Relaxed structures: AlAs0.5625Sb0.4375/GaAs0.9375Sb0.0625 on AlAs0.5625Sb0.4375(001)

Each layer is strained to the substrate's lattice, and an alloy is one quasirandom cell.

Bulk GaAs0.9375Sb0.0625, strained in its (001) plane (GaAs0.9375Sb0.0625), relaxed in r2SCAN+rVV10:
{"group": "P-4m2", "cell": {"a": 8.321, "c": 10.988}, "sites": [["As", "1a", 0, 0, 0], ["As", "1b", 0.5, 0.5, 0], ["As", "1c", 0.5, 0.5, 0.5], ["As", "2g", 0, 0.5, 0.0003], ["As", "2g", 0, 0.5, 0.4997], ["As", "8l", 0.2515, 0.2521, 0.7524], ["Ga", "4j", 0, 0.2499, 0.1248], ["Ga", "4j", 0, 0.2609, 0.6314], ["Ga", "4k", 0.2508, 0.5, 0.3747], ["Ga", "4k", 0.2518, 0.5, 0.8774], ["Sb", "1d", 0, 0, 0.5]]}

A superlattice of the two layers (24 Al, 38 As, 24 Ga and 10 Sb atoms), relaxed in r2SCAN:
96
Lattice="8.3212 0 0 0 8.3212 0 0 0 34.0981" pbc="T T T"
Al 0.086 0.011 0.746
Al 8.319 4.148 0.832
Al 4.163 4.162 0.845
Al 4.067 8.318 0.761
As 2.066 0.014 2.204
As 2.07 4.15 2.2
As 6.254 4.143 2.247
Sb 6.248 0.006 2.25
Al 2.008 6.236 3.549
Al 2.072 2.09 3.609
Al 6.343 6.134 3.706
Al 6.243 2.174 3.759
As 0.054 2.097 5.065
As 4.1 2.101 5.068
As 0.072 6.224 5.081
Sb 4.118 6.229 5.134
Al 0.099 0.01 6.448
Al 0.115 4.151 6.468
Al 4.049 0.136 6.569
Al 4.033 4.033 6.593
As 2.034 0.042 8.004
Sb 6.274 0.048 8.007
As 2.032 4.119 8.011
Sb 6.273 4.117 8.011
Al 2.068 6.227 9.335
Al 1.976 2.095 9.456
Al 6.235 6.246 9.548
Al 6.377 2.08 9.674
Sb 4.111 2.096 11.046
Sb 0.061 6.227 11.05
As 0.085 2.104 11.055
Sb 4.085 6.218 11.051
Al 0.127 0.118 12.502
Al 4.015 0.002 12.623
Al 0.038 4.05 12.583
Al 4.134 4.149 12.699
Sb 6.273 0.029 14.001
As 6.284 4.109 14.001
As 2.027 0.04 14.074
As 2.042 4.123 14.058
Al 6.38 6.128 15.423
Al 1.954 6.233 15.381
Al 2.069 2.092 15.504
Al 6.246 2.17 15.549
Sb 4.157 6.224 16.84
As 0.008 2.101 16.905
As 4.148 2.105 16.896
As 0.016 6.217 16.905
Ga 8.318 0.007 18.276
Ga 4.166 0.076 18.317
Ga 0.02 4.152 18.316
Ga 4.142 4.091 18.359
As 2.075 0.013 19.675
As 6.248 0.014 19.68
As 2.074 4.148 19.723
As 6.248 4.149 19.689
Ga 2.072 2.072 21.075
Ga 6.252 2.08 21.066
Ga 2.082 6.25 21.061
Ga 6.24 6.243 21.052
As -0.001 2.076 22.427
As 4.164 2.076 22.44
As 4.163 6.245 22.44
As 8.32 6.245 22.434
Ga 4.163 0 23.823
Ga 8.32 0.017 23.796
Ga 0 4.144 23.791
Ga 4.161 4.161 23.818
As 2.062 0.013 25.181
As 6.26 0.013 25.18
As 2.062 4.147 25.181
As 6.26 4.147 25.18
Ga 1.99 6.242 26.522
Ga 6.332 6.243 26.519
Ga 2.074 2.079 26.591
Ga 6.248 2.078 26.588
As 4.163 2.076 27.977
As 8.319 2.076 27.978
Sb 4.164 6.245 27.977
As 8.319 6.244 27.98
Ga 0.001 0.007 29.375
Ga 4.159 0.09 29.445
Ga 4.169 4.071 29.425
Ga 8.314 4.153 29.358
As 2.068 4.143 30.742
As 2.067 0.017 30.791
As 6.254 0.018 30.788
As 6.254 4.142 30.78
Ga 2.065 2.108 32.148
Ga 2.079 6.213 32.125
Ga 6.241 6.239 32.15
Ga 6.254 2.082 32.173
As 0.012 2.101 33.536
As 4.147 2.1 33.533
As 0.012 6.22 33.527
As 4.147 6.22 33.527
